Relaxed point defects in CF3 (C2/m)

Each is one defect in a periodic cell, named by the atoms that it adds and removes. Nearby atoms may have rearranged, and its site needn't be the most stable one. Unless it was free, the lattice is the bulk crystal's, which may come from another functional.

One interstitial H atom (C18F54H, charge +1), loosely relaxed in r2SCAN+rVV10:
73
Lattice="-1.7975 7.9336 5.0089 2.8317 -7.9336 4.9927 8.7412 3.9668 -5.0332" pbc="T T T"
C 8.694 3.942 -4.276
F 7.402 3.966 -3.901
F 6.761 2.964 -1.407
F 8.68 -1.091 -1.291
F 8.734 1.095 -1.259
F 6.198 5.057 -1.298
F 4.095 1.076 -1.244
F 5.992 -0.004 -1.111
F 8.369 4.505 -1.077
H 8.56 5.592 -1.144
C 4.695 -0.019 -0.755
C 9.302 -0.023 -0.774
C 6.892 4.086 -0.782
C 2.243 3.928 0.726
C 4.569 -0.035 0.783
C 9.181 -0.027 0.765
C 6.829 4.001 0.765
C 4.533 7.931 0.801
F 3.271 -0.044 1.138
F 7.89 -0.003 1.126
F 0.95 3.929 1.105
F 5.544 3.862 1.098
F 7.901 7.93 1.054
F 7.423 -2.883 1.214
F 0.563 1.069 1.249
F 2.84 2.835 1.226
F 7.53 2.945 1.164
F 2.848 5.02 1.214
F 3.245 7.922 1.168
F 0.535 -1.119 1.269
F 5.169 -1.129 1.27
F 9.753 -1.143 1.255
F 9.807 1.044 1.279
F 5.159 1.058 1.291
F 7.337 5.123 1.283
F 5.139 6.832 1.282
F 5.14 9.018 1.304
F 4.564 -5.11 3.691
F 4.597 -2.924 3.68
F 2.284 -1.122 3.729
F -0.172 2.828 3.671
F 4.615 2.827 3.694
F 9.222 2.824 3.708
F 0.045 5.019 3.689
F 4.542 5.009 3.693
F 9.229 5.011 3.681
F 2.307 6.822 3.74
F 6.477 -4.038 3.816
F 6.879 -1.087 3.751
F 2.305 1.065 3.765
F 6.901 1.101 3.755
F 1.837 3.791 3.817
F 6.471 3.982 3.816
F 1.854 -4.012 3.898
F 4.19 -0.051 3.87
F 8.782 -0.013 3.902
C 5.177 -4.023 4.178
C 2.908 -0.052 4.24
C 5.18 3.938 4.19
C 0.608 3.972 4.223
C 7.476 0.004 4.254
C 5.072 3.933 5.729
C 2.785 -0.06 5.779
C 0.456 3.9 5.762
F 1.477 -0.039 6.12
F 3.776 3.878 6.088
F 0.982 2.747 6.195
F 5.715 2.867 6.229
F 3.349 -1.167 6.275
F 3.39 1.018 6.29
F 1.11 4.935 6.283
F 2.378 -0.055 8.856
C 1.084 -0.044 9.218

One interstitial H atom (C18F54H, charge -1), loosely relaxed in r2SCAN+rVV10:
73
Lattice="-1.7975 7.9336 5.0089 2.8317 -7.9336 4.9927 8.7412 3.9668 -5.0332" pbc="T T T"
C 8.767 3.969 -4.379
F 7.509 3.967 -3.912
F 8.735 -1.081 -1.256
F 4.019 1.022 -1.312
F 5.946 -0.008 -1.154
F 8.564 1.096 -1.242
F 6.066 2.837 -1.08
H 7.899 3.944 -1.12
F 6.047 5.056 -1.117
F 5.997 7.894 -1.093
C 4.657 -0.029 -0.783
C 9.248 0.063 -0.762
C 6.782 3.961 -0.682
C 4.539 0.01 0.754
C 9.156 0.038 0.779
C 2.193 3.997 0.782
C 6.703 3.996 0.825
C 4.611 7.989 0.819
F 0.659 -1.116 1.023
F 3.246 0.012 1.102
F 0.676 1.094 1.073
F 0.896 4.012 1.137
F 7.893 7.924 1.119
F 9.813 -1.033 1.248
F 7.865 -0.043 1.154
F 5.133 1.107 1.238
F 2.789 5.109 1.24
F 3.319 8.019 1.194
F 5.139 -1.076 1.274
F 9.696 1.148 1.297
F 2.787 2.925 1.318
F 7.303 2.896 1.34
F 5.438 4.039 1.338
F 7.362 5.081 1.297
F 5.189 6.897 1.337
F 5.229 9.085 1.279
F 7.469 -2.855 1.354
F 0.387 -0.108 3.423
F 2.712 -1.068 3.57
F 2.602 1.147 3.596
F 9.131 2.915 3.603
F 9.164 5.1 3.635
F 4.595 -2.901 3.703
F -0.038 2.812 3.75
F -0.064 5.001 3.723
F 4.494 -5.083 3.775
F 6.89 -1.058 3.799
F 6.985 1.125 3.762
F 4.649 2.933 3.786
F 4.61 5.117 3.835
F 2.287 6.776 3.769
F 6.432 -4.074 3.885
F 1.799 -3.809 3.901
F 1.839 3.935 3.869
F 4.464 0.124 4.034
F 6.523 4.049 3.956
C 5.144 -4.001 4.237
C 3.108 0.054 4.161
C 0.54 3.91 4.232
C 7.54 0.013 4.271
C 5.229 4.022 4.305
C 2.786 0.029 5.674
C 0.439 3.933 5.772
C 5.102 3.985 5.841
F 1.484 -0.014 5.941
F 3.378 -1.057 6.217
F 3.323 1.13 6.243
F 3.8 3.957 6.188
F 1.056 5.029 6.241
F 1.033 2.847 6.286
F 5.707 2.891 6.318
F 2.301 0.014 8.65
C 1.034 0.025 9.112

One interstitial H atom (C18F54H, atomic moments summing to 0.7 μB), loosely relaxed in r2SCAN+rVV10:
73
Lattice="-1.7975 7.9336 5.0089 2.8317 -7.9336 4.9927 8.7412 3.9668 -5.0332" pbc="T T T"
C 8.681 3.985 -4.414
F 7.417 3.986 -3.968
F 8.951 4.282 -1.527
F 8.66 -0.989 -1.307
F 4.027 1.018 -1.291
F 6.151 4.956 -1.28
F 8.723 1.196 -1.235
F 6.173 2.737 -1.241
F 5.945 -0.034 -1.149
F 3.615 3.856 -1.071
C 4.652 -0.057 -0.791
C 9.281 0.071 -0.769
C 6.644 3.858 -0.708
C 4.531 -0.061 0.747
C 9.159 0.025 0.77
C 2.213 3.937 0.828
C 6.693 3.911 0.782
C 4.582 7.931 0.793
F 0.554 1.15 1.013
F 0.587 -1.045 1.112
F 3.233 -0.07 1.095
F 7.864 0.019 1.125
F 5.133 -1.15 1.248
F 9.744 -1.093 1.231
F 0.917 3.962 1.194
F 7.321 5.037 1.177
F 7.877 7.938 1.158
F 3.291 7.966 1.163
F 7.429 -2.853 1.332
F 5.115 1.035 1.253
F 9.765 1.092 1.309
F 7.36 2.843 1.25
F 5.449 3.906 1.344
F 2.823 5.035 1.296
F 5.156 6.826 1.288
F 5.214 9.01 1.278
F 2.796 2.849 1.352
H 0.233 1.258 3.492
F 9.125 5.001 3.537
F 2.483 -1.093 3.634
F 2.659 1.1 3.647
F 9.149 2.817 3.613
F 6.931 1.08 3.744
F -0.176 2.95 3.744
F 2.279 6.768 3.725
F 4.531 -5.129 3.808
F 4.583 -2.945 3.761
F 6.921 -1.107 3.758
F 4.656 2.881 3.787
F 0.005 5.124 3.817
F 4.567 5.068 3.798
F 1.839 -3.923 3.913
F 8.818 -0.021 3.882
F 1.805 3.882 3.905
F 6.499 4.049 3.94
F 4.42 -0.143 3.953
C 3.101 -0.046 4.191
C 7.522 -0.013 4.245
C 5.153 -4.04 4.282
C 0.526 3.991 4.282
C 5.204 3.995 4.291
C 2.841 -0.038 5.713
C 0.424 3.929 5.823
C 5.078 3.974 5.827
F 1.524 -0.005 5.966
F 3.778 3.923 6.174
F 3.369 -1.143 6.262
F 3.421 1.046 6.254
F 0.971 2.786 6.262
F 5.705 2.896 6.319
F 1.071 4.978 6.345
F 2.292 -0.032 8.667
C 1.011 -0.034 9.08

One interstitial Zn atom (C18F54Zn, charge +2), loosely relaxed in r2SCAN+rVV10:
73
Lattice="-1.7975 7.9336 5.0089 2.8317 -7.9336 4.9927 8.7412 3.9668 -5.0332" pbc="T T T"
C 8.802 4.068 -3.971
F 7.494 4.032 -3.678
F 8.707 1.077 -1.399
F 6.32 2.985 -1.318
F 6.435 5.175 -1.273
F 5.981 0.059 -1.17
F 4.088 1.152 -1.222
C 9.287 -0.065 -1.02
F 8.257 3.977 -1.049
C 4.691 0.039 -0.78
C 6.94 4.036 -0.789
C 9.174 -0.204 0.513
C 4.632 8.017 0.574
C 2.255 4.004 0.697
C 6.763 4.038 0.743
C 4.605 -0.035 0.762
F 7.924 -0.064 0.948
F 9.738 -1.272 1.007
F 5.199 6.899 1.039
F 7.894 7.961 0.977
F 9.857 0.933 1.095
F 5.52 4.02 1.138
F 5.244 9.088 1.089
F 5.205 -1.148 1.2
F 3.325 -0.032 1.161
F 7.343 2.772 1.192
F 2.859 2.91 1.179
F 2.824 5.093 1.234
F 7.459 -2.921 1.251
F 5.233 1.034 1.296
F 7.465 4.976 1.347
F 0.659 -0.995 1.524
F 0.628 1.191 1.576
Zn 8.882 2.185 2.293
F 6.877 6.825 3.428
F 6.982 -0.886 3.454
F 7.183 1.307 3.483
F 4.637 -4.983 3.625
F -0.038 2.954 3.603
F 1.838 -4.025 3.68
F 4.604 -2.799 3.68
F 8.941 0.084 3.651
F 4.664 2.848 3.663
F 4.626 5.033 3.698
F -0.023 5.139 3.671
F 2.291 6.905 3.685
F 6.514 -3.858 3.802
F 1.862 4.021 3.768
F 2.172 -1.141 3.903
F 6.533 3.973 3.867
C 7.625 0.102 4.024
F 2.135 1.048 4.002
F 9.339 2.889 4.043
F 4.045 -0.013 4.052
C 0.584 4.014 4.14
F -0.34 8.003 4.103
C 5.216 -3.893 4.154
C 5.209 3.944 4.203
C 2.758 -0.053 4.419
C 5.074 3.92 5.739
C 0.463 3.97 5.677
F 6.168 0.101 5.88
F 3.78 -3.963 6.036
C 2.717 -0.13 5.966
F 3.78 3.897 6.08
F 1.004 2.835 6.15
F 5.679 2.825 6.221
F 1.072 5.023 6.223
F 3.339 -1.194 6.434
F 1.329 -0.301 6.362
F 3.13 0.97 6.545
F 0.601 1.125 8.953
C 1.261 0.147 9.531

One interstitial Zn atom (C18F54Zn, charge +1, atomic moments summing to 0.7 μB), loosely relaxed in r2SCAN+rVV10:
73
Lattice="-1.7975 7.9336 5.0089 2.8317 -7.9336 4.9927 8.7412 3.9668 -5.0332" pbc="T T T"
F 7.554 4.009 -3.585
F 8.779 1.026 -1.421
F 6.277 3.061 -1.408
F 6.453 5.247 -1.385
C 9.333 -0.14 -1.06
F 6.011 0.055 -1.063
F 4.103 1.118 -1.118
F 8.209 4.002 -0.973
C 6.871 4.107 -0.829
C 4.717 0.002 -0.698
C 9.295 -0.277 0.474
C 2.255 3.986 0.631
C 6.555 4.129 0.676
C 4.611 -0.106 0.838
C 4.562 8.026 0.757
F 9.742 -1.449 0.891
F 8.047 -0.074 0.939
F 5.278 4.358 0.926
F 7.886 8.006 0.888
F 10.094 0.7 1.012
C 0.121 0.106 1.145
F 2.915 2.935 1.138
F 2.785 5.12 1.113
F 7.434 -2.899 1.231
F 3.324 -0.144 1.217
F 6.836 2.872 1.169
F 3.282 8.021 1.152
F 5.163 9.136 1.205
F 5.227 -1.22 1.254
F 7.328 5.011 1.315
F 5.187 6.955 1.258
F 5.197 0.956 1.413
F 0.636 1.263 1.559
F 0.757 -0.914 1.725
Zn 8.852 2.335 2.142
F 6.865 6.78 3.397
F -0.058 2.953 3.535
F 4.586 -5.08 3.614
F 1.869 -4.134 3.57
F 4.542 -2.895 3.587
F 4.627 2.899 3.626
F 0.055 5.134 3.561
F 6.456 -3.945 3.688
F 6.867 -1.04 3.731
F 6.878 1.146 3.689
F 1.884 3.951 3.713
F 4.642 5.081 3.681
F 2.343 6.872 3.734
F 8.761 0.055 3.793
F 2.319 1.075 3.83
F 6.523 3.969 3.849
F 2.302 -1.11 3.96
F 4.203 -0.023 3.983
F 9.292 4.867 3.951
C 5.173 -3.967 4.085
C 0.592 4.002 4.058
C 7.47 0.045 4.208
C 5.207 3.974 4.175
F -0.294 7.969 4.193
F 9.511 2.712 4.271
C 2.921 0.009 4.369
C 0.451 3.988 5.593
C 5.061 3.945 5.708
C 2.85 0.089 5.907
F 3.798 -4.015 6.004
F 3.761 3.923 6.037
F 0.975 2.853 6.08
F 1.079 5.038 6.133
F 5.667 2.851 6.192
F 1.526 0.181 6.276
F 3.483 1.151 6.384
F 3.338 -1.027 6.457
C 1.286 -0.013 9.623

One interstitial Zn atom (C18F54Zn), loosely relaxed in r2SCAN+rVV10:
73
Lattice="-1.7975 7.9336 5.0089 2.8317 -7.9336 4.9927 8.7412 3.9668 -5.0332" pbc="T T T"
C 8.619 4.071 -4.363
F 8.932 2.912 -3.775
F 6.452 2.71 -1.475
F 6.282 4.888 -1.462
F 4.113 1.131 -1.181
F 8.238 3.949 -1.238
F 5.985 -0.003 -1.062
F 8.599 0.902 -1.067
C 6.929 3.83 -0.916
F 5.92 7.776 -0.876
F 8.601 -1.28 -0.785
C 4.69 0.016 -0.709
C 9.224 -0.122 -0.481
C 2.16 3.912 0.646
C 6.774 3.904 0.603
C 4.576 -0.011 0.832
F 5.427 3.688 0.85
F 10.191 -3.528 0.945
C 4.381 7.832 0.912
C 9.177 0.051 1.049
F 7.435 -2.97 1.136
F 0.707 1.062 1.108
F 7.436 2.82 1.119
F 2.686 5.041 1.143
F 3.292 -0.216 1.182
F 2.8 2.861 1.178
F 5.339 -0.986 1.341
F 4.989 1.155 1.341
Zn 7.241 5.655 1.324
F 9.726 1.218 1.408
F 4.776 6.637 1.416
F 7.897 0.018 1.455
F 5.088 8.807 1.475
F 9.846 -0.946 1.647
F 7.407 7.33 1.765
F 1.673 3.574 3.514
F 9.274 5.014 3.499
F 4.648 -5.212 3.639
F 4.476 -3.037 3.551
F 4.67 2.712 3.624
F 6.434 4.006 3.557
F 2.205 -1.242 3.715
F 2.258 0.943 3.677
F 9.097 2.848 3.697
F -0.035 4.925 3.702
F 4.441 4.88 3.733
F 2.279 6.89 3.749
F 6.442 -3.964 3.768
F 6.828 -1.163 3.832
F 6.926 1.02 3.848
F 4.119 -0.186 3.889
F 1.753 -4.144 4.133
C 5.149 -4.059 4.106
C 5.203 3.842 4.099
C 2.813 -0.156 4.209
F -0.211 2.832 4.298
C 0.613 3.903 4.268
C 7.433 -0.1 4.379
F 2.296 4.919 5.534
C 5.32 3.765 5.639
C 2.662 -0.121 5.742
C 1.12 4.289 5.684
F 3.691 -4.077 5.964
F 6.268 2.875 5.964
F 1.355 -0.063 6.069
F 5.911 0.058 6.192
F 3.274 0.956 6.246
F 4.164 3.35 6.167
F 3.202 -1.223 6.276
F 0.305 5.123 6.317
F 1.33 3.172 6.404
F 2.331 -0.176 8.794
C 1.043 -0.046 9.141

One interstitial S atom (C18F54S), loosely relaxed in r2SCAN+rVV10:
73
Lattice="-1.7975 7.9336 5.0089 2.8317 -7.9336 4.9927 8.7412 3.9668 -5.0332" pbc="T T T"
C 8.667 4.073 -4.564
F 8.576 0.535 -1.484
F 4.039 1.123 -1.309
F 5.983 0.129 -1.152
F 6.157 3.011 -1.169
S 8.344 4.43 -1.248
F 8.896 2.932 -1.07
F 3.639 3.866 -1.064
F 8.875 -1.562 -1.017
F 5.98 5.219 -0.968
C 9.305 -0.318 -0.763
C 4.682 0.05 -0.829
C 6.708 4.121 -0.617
F 10.19 -3.86 0.718
C 4.528 0.008 0.705
C 9.163 -0.03 0.748
C 2.2 4.01 0.8
C 4.589 8.065 0.766
F 0.483 1.25 0.904
C 6.615 3.98 0.912
F 3.224 -0.027 1.031
F 0.518 -0.936 1.075
F 7.864 0.015 1.088
F 9.744 1.137 1.06
F 7.88 7.836 1.064
F 3.297 8.085 1.133
F 5.128 -1.089 1.191
F 5.091 1.096 1.249
F 5.207 9.155 1.244
F 7.445 -2.845 1.315
F 2.706 2.891 1.339
F 7.311 2.9 1.307
F 5.335 3.848 1.311
F 2.86 5.073 1.283
F 5.167 6.967 1.273
F 9.76 -1.018 1.432
F 7.128 5.072 1.5
F 9.297 5.007 3.317
F 9.356 2.827 3.461
F 2.706 -1.169 3.648
F 2.412 0.998 3.6
F -0.087 3.224 3.586
F 2.36 6.877 3.637
F 4.672 -2.846 3.731
F 6.885 -0.954 3.725
F 6.96 1.23 3.722
F 4.513 -5.027 3.763
F 8.814 0.078 3.848
F 4.418 0.167 3.836
F 4.582 5.105 3.823
F 1.856 -4.177 3.909
F 4.397 2.928 3.85
F 6.376 3.849 3.905
F 1.884 4.118 3.911
F 0.082 5.363 3.917
C 3.127 -0.005 4.151
C 7.521 0.118 4.217
C 5.175 -3.97 4.257
C 5.104 3.97 4.312
C 0.589 4.173 4.256
C 2.944 0.019 5.685
C 0.441 3.943 5.776
C 5.038 3.991 5.854
F 1.642 -0.041 6.003
F 3.733 -3.823 6.125
F 1.049 2.803 6.132
F 3.576 -1.036 6.216
F 3.469 1.148 6.181
F 5.656 2.906 6.34
F 3.754 3.988 6.254
F 1.001 4.971 6.431
F 2.467 0.025 8.665
C 1.153 0.002 8.945

One interstitial S atom (C18F54S, charge +2), loosely relaxed in r2SCAN+rVV10:
73
Lattice="-1.7975 7.9336 5.0089 2.8317 -7.9336 4.9927 8.7412 3.9668 -5.0332" pbc="T T T"
C 8.702 3.873 -4.436
F 7.426 3.858 -4.021
F 8.925 3.104 -1.462
F 6.375 3.126 -1.369
F 8.549 0.751 -1.33
F 4.086 1.114 -1.288
F 5.979 0.027 -1.174
S 8.578 4.58 -1.248
F 8.757 -1.406 -1.126
F 3.689 3.879 -1.063
F 6.062 5.295 -1.133
C 9.259 -0.228 -0.751
C 4.686 0.014 -0.821
C 6.767 4.237 -0.764
C 4.588 -0.006 0.74
C 9.175 -0.076 0.796
C 2.242 3.94 0.81
C 6.777 4.067 0.801
C 4.569 8.007 0.819
F 0.568 -1.214 0.982
F 3.291 -0.015 1.088
F 7.411 2.937 1.113
F 0.937 3.937 1.128
F 5.185 -1.099 1.219
F 7.893 -0.07 1.179
F 0.566 0.96 1.222
F 5.176 1.089 1.237
F 9.762 1.067 1.174
F 5.525 4.045 1.235
F 3.281 7.966 1.18
F 7.9 7.973 1.182
F 7.462 -2.913 1.328
F 2.829 2.853 1.327
F 2.822 5.043 1.291
F 7.433 5.12 1.321
F 5.192 6.909 1.265
F 5.149 9.095 1.34
F 9.807 -1.115 1.37
F 9.226 2.979 3.458
F 2.496 0.944 3.565
F 9.245 5.157 3.63
F 4.666 -2.917 3.728
F 2.72 -1.23 3.654
F 6.908 -0.943 3.727
F -0.294 3.084 3.744
F 2.293 6.86 3.691
F 4.605 -5.104 3.761
F 6.909 1.244 3.801
F 4.462 2.881 3.809
F 1.727 3.951 3.824
F 4.523 5.067 3.827
F -0.029 5.248 3.826
F 1.799 -4.092 3.899
F 4.462 0.056 3.915
F 8.796 0.152 3.902
F 6.386 3.917 3.909
C 5.215 -4.018 4.244
C 3.167 -0.079 4.165
C 7.498 0.135 4.251
C 5.1 3.954 4.29
C 0.48 4.108 4.258
C 2.89 -0.028 5.686
C 0.435 3.993 5.807
F 1.527 -0.06 5.868
C 5.036 3.941 5.854
F 3.355 1.099 6.213
F 1 2.828 6.167
F 3.752 3.955 6.233
F 3.412 -1.087 6.294
F 5.63 2.834 6.315
F 1.1 5.01 6.353
F 2.386 0.079 8.715
C 1.092 0.062 9.055

One interstitial S atom (C18F54S, charge -1, atomic moments summing to 0.7 μB), loosely relaxed in r2SCAN+rVV10:
73
Lattice="-1.7975 7.9336 5.0089 2.8317 -7.9336 4.9927 8.7412 3.9668 -5.0332" pbc="T T T"
C 8.678 4.066 -4.576
F 8.486 0.327 -1.542
F 4.036 1.148 -1.311
S 8.265 4.56 -1.275
F 5.987 0.172 -1.141
F 6.163 2.973 -1.131
F 8.976 -1.668 -0.899
F 5.807 5.151 -0.892
C 9.288 -0.361 -0.751
C 4.691 0.083 -0.829
F 8.911 2.606 -0.804
C 6.73 4.133 -0.617
F 10.2 -3.889 0.689
C 4.526 0.017 0.702
C 9.157 -0.025 0.759
C 2.198 4.003 0.774
C 4.599 8.059 0.77
F 0.476 1.254 0.885
C 6.659 3.973 0.913
F 3.218 -0.027 1.008
F 7.897 7.856 1.032
F 0.543 -0.93 1.06
F 7.854 0.081 1.082
F 9.801 1.082 1.117
F 3.304 8.088 1.139
F 5.12 -1.089 1.18
F 2.863 5.071 1.241
F 5.214 9.148 1.248
F 7.444 -2.849 1.316
F 5.075 1.094 1.272
F 2.708 2.89 1.32
F 5.358 3.838 1.306
F 5.166 6.962 1.285
F 7.324 2.907 1.375
F 2.817 -2.972 1.463
F 9.684 -1.056 1.452
F 7.137 5.074 1.53
F 9.397 2.821 3.444
F -0.064 3.414 3.507
F 2.689 -1.129 3.576
F 2.434 1.046 3.575
F 2.389 6.905 3.62
F 4.642 -2.86 3.704
F 6.866 -0.936 3.717
F 6.969 1.243 3.739
F 4.457 -5.039 3.753
F 8.807 0.071 3.848
F 4.389 2.935 3.837
F 4.602 5.112 3.812
F 1.829 -4.152 3.903
F 6.424 -4.107 3.875
F 4.409 0.165 3.857
F 6.374 3.829 3.906
F 1.928 4.197 3.93
F 0.179 5.508 4.005
C 3.089 0.011 4.123
C 5.143 -3.987 4.23
C 7.52 0.117 4.222
C 5.106 3.968 4.304
C 0.622 4.268 4.259
C 2.917 0.012 5.659
C 0.458 3.966 5.764
C 5.046 3.989 5.845
F 1.645 -0.031 6.027
F 3.737 -3.823 6.112
F 1.058 2.813 6.086
F 3.565 -1.05 6.175
F 3.477 1.138 6.155
F 3.756 3.99 6.234
F 5.649 2.9 6.336
F 0.569 1.029 8.323
F 2.487 0.051 8.654
C 1.17 0.004 8.935

One interstitial S atom (C18F54S, charge +1, atomic moments summing to 0.7 μB), loosely relaxed in r2SCAN+rVV10:
73
Lattice="-1.7975 7.9336 5.0089 2.8317 -7.9336 4.9927 8.7412 3.9668 -5.0332" pbc="T T T"
C 8.735 3.898 -4.51
F 8.906 3.133 -1.499
F 8.562 0.746 -1.322
F 4.087 1.1 -1.282
F 6.322 3.106 -1.349
S 8.508 4.598 -1.263
F 5.983 0.02 -1.152
F 8.777 -1.411 -1.125
F 6.043 5.281 -1.086
F 3.701 3.876 -1.045
C 4.687 0.003 -0.797
C 9.272 -0.231 -0.739
C 6.727 4.2 -0.713
C 4.574 -0.014 0.739
C 9.181 -0.094 0.794
C 2.237 3.939 0.806
C 6.707 4.035 0.827
C 4.559 8.013 0.815
F 10.293 -4.031 0.925
F 0.585 -1.196 0.933
F 3.275 -0.024 1.092
F 0.629 0.983 1.093
F 7.366 2.912 1.134
F 0.929 3.942 1.128
F 5.169 -1.105 1.238
F 7.899 -0.08 1.18
F 9.769 1.049 1.183
F 3.27 7.965 1.182
F 7.896 7.98 1.186
F 7.472 -2.916 1.315
F 5.156 1.083 1.252
F 2.812 2.849 1.338
F 5.457 3.98 1.266
F 2.816 5.037 1.31
F 5.185 6.916 1.273
F 5.135 9.102 1.348
F 2.892 -2.923 1.39
F 9.809 -1.133 1.377
F 7.351 5.088 1.367
F 9.221 2.956 3.404
F 2.481 0.945 3.602
F 9.248 5.134 3.55
F 4.688 -2.91 3.738
F 2.713 -1.229 3.68
F 6.911 -0.942 3.731
F -0.286 3.175 3.729
F 2.303 6.847 3.699
F 4.614 -5.094 3.754
F 6.904 1.244 3.806
F 4.477 2.885 3.79
F 4.543 5.069 3.806
F 1.813 -4.095 3.907
F 4.457 0.062 3.909
F 8.795 0.159 3.908
F 6.402 3.917 3.885
F 1.752 3.981 3.853
F 0.029 5.323 3.867
C 3.167 -0.076 4.185
C 5.224 -4.016 4.265
C 7.496 0.137 4.269
C 5.117 3.957 4.282
C 0.5 4.154 4.28
C 2.911 -0.033 5.706
C 5.048 3.94 5.822
C 0.435 4.009 5.816
F 1.559 -0.066 5.906
F 3.389 1.095 6.227
F 0.992 2.833 6.165
F 3.765 3.953 6.216
F 3.454 -1.092 6.3
F 5.644 2.834 6.293
F 2.387 0.055 8.627
C 1.097 0.041 8.992

One interstitial S atom (C18F54S, charge -2), loosely relaxed in r2SCAN+rVV10:
73
Lattice="-1.7975 7.9336 5.0089 2.8317 -7.9336 4.9927 8.7412 3.9668 -5.0332" pbc="T T T"
C 8.773 3.743 -4.113
F 7.451 3.7 -3.904
F 6.313 2.966 -1.258
F 8.282 3.928 -1.298
F 6.475 5.135 -1.269
F 4.222 1.01 -1.153
F 8.773 1.014 -1.222
F 5.985 7.958 -1.012
F 6.091 -0.097 -0.903
C 9.406 -0.11 -0.898
C 7.026 4.008 -0.77
C 4.788 -0.063 -0.593
F 3.709 5.609 -0.323
C 9.411 -0.368 0.627
C 2.204 4.017 0.573
C 7.106 3.968 0.765
F 9.971 -1.571 0.863
C 4.612 -0.02 0.94
C 4.611 7.838 0.923
F 7.988 8.005 0.907
F 1.196 3.154 0.994
F 1.789 5.198 1.03
F 8.164 -0.392 1.105
F 7.704 5.242 1.071
F 3.299 3.585 1.198
F 5.787 4.141 1.2
F 5.295 6.759 1.249
F 7.369 -2.913 1.283
F 3.301 -0.056 1.266
F 10.14 0.56 1.256
F 3.323 7.743 1.287
F 0.592 -1.336 1.423
F 5.141 1.096 1.43
S 7.918 2.627 1.41
F 5.217 -1.091 1.472
F 0.564 0.839 1.526
F 5.154 8.861 1.659
F 4.584 -3.056 3.348
F 0.19 4.907 3.452
F 7.009 6.792 3.498
F 6.35 -4.406 3.556
F 6.674 -0.111 3.576
F 4.887 2.845 3.637
F 4.359 -5.175 3.673
F 1.941 -3.994 3.708
F 0.098 2.739 3.696
F 4.603 5.014 3.688
F 2.471 1.025 3.771
F 9.827 2.638 3.808
F 2.024 3.772 3.788
F 9.342 4.779 3.824
F 6.611 4.18 3.932
F 2.396 6.762 3.931
C 5.144 -4.075 4.012
F 2.149 -1.123 4.043
F 4.171 -0.309 4.088
C 0.717 3.854 4.091
C 5.317 3.991 4.188
F -0.18 8.063 4.207
C 2.899 -0.078 4.418
C 7.58 0.345 4.419
F 7.471 1.695 4.417
C 0.545 4.041 5.613
C 5.095 3.915 5.713
C 2.773 0.161 5.939
F 3.775 3.817 5.962
F 1.084 5.224 5.967
F 1.56 0.615 6.237
F 5.731 2.848 6.213
F 3.686 1.082 6.306
F 1.18 3.073 6.272
F 3.004 -0.967 6.617
C 1.349 -0.151 9.405

One interstitial O atom (C18F54O, charge -2), loosely relaxed in r2SCAN+rVV10:
73
Lattice="-1.7975 7.9336 5.0089 2.8317 -7.9336 4.9927 8.7412 3.9668 -5.0332" pbc="T T T"
C 8.74 4.133 -4.302
F 7.503 4.136 -3.829
F 8.756 -0.872 -1.351
F 4.283 1.323 -1.258
F 6.111 0.121 -1.192
O 8.809 1.396 -1.235
F 6.521 2.971 -1.245
F 6.405 5.141 -1.174
F 5.996 7.732 -1.173
F 8.357 4.178 -1.118
F 3.805 4.06 -0.851
C 4.832 0.172 -0.828
C 9.296 0.346 -0.82
C 7.082 4.064 -0.72
C 4.699 0.086 0.707
C 9.256 0.106 0.704
C 4.63 7.962 0.728
F 7.707 -2.802 0.85
C 6.995 4.031 0.825
C 2.221 4.101 0.866
F 5.237 -1.059 1.148
F 9.872 -1.019 1.135
F 7.966 0.041 1.143
F 3.395 0.117 1.051
F 3.336 8.07 1.103
F 0.632 -0.944 1.158
F 0.665 1.24 1.221
F 5.697 3.987 1.175
F 5.134 6.83 1.239
F 5.316 9.006 1.192
F 2.84 -2.743 1.285
F 5.323 1.124 1.273
F 7.623 2.952 1.287
F 7.561 5.142 1.31
F 2.749 5.242 1.344
F 7.945 7.957 1.272
F 9.844 1.144 1.36
F 2.827 3.061 1.468
F 6.07 -3.961 1.601
F 4.607 4.863 3.548
F 5.002 2.664 3.591
F 9.302 3.106 3.6
F 2.365 7.083 3.622
F 2.403 -1.088 3.709
F 6.817 -1.061 3.728
F 2.336 1.089 3.652
F 7.09 1.109 3.657
F -0.063 3.103 3.705
F 1.423 4.704 3.684
F 4.794 -5.026 3.834
F 4.743 -2.841 3.751
F 2.014 -3.821 3.919
F 4.259 0.051 3.857
F 6.912 4.003 3.956
F -0.647 5.194 4.004
C 2.951 0.023 4.188
C 7.549 -0.022 4.181
C 5.308 -3.901 4.342
C 4.645 3.747 4.285
C 0.294 4.276 4.255
F 3.305 3.48 4.567
C 2.808 0.065 5.726
C 5.318 3.956 5.678
C 0.427 4.109 5.789
F 3.745 -3.872 6.121
F 1.518 0.121 6.077
F 6.079 2.927 6.069
F 1.147 3.017 6.084
F 3.448 1.142 6.212
F 3.363 -1.037 6.256
F 0.583 1.335 8.715
F 2.443 0.206 8.86
C 1.106 0.215 9.187
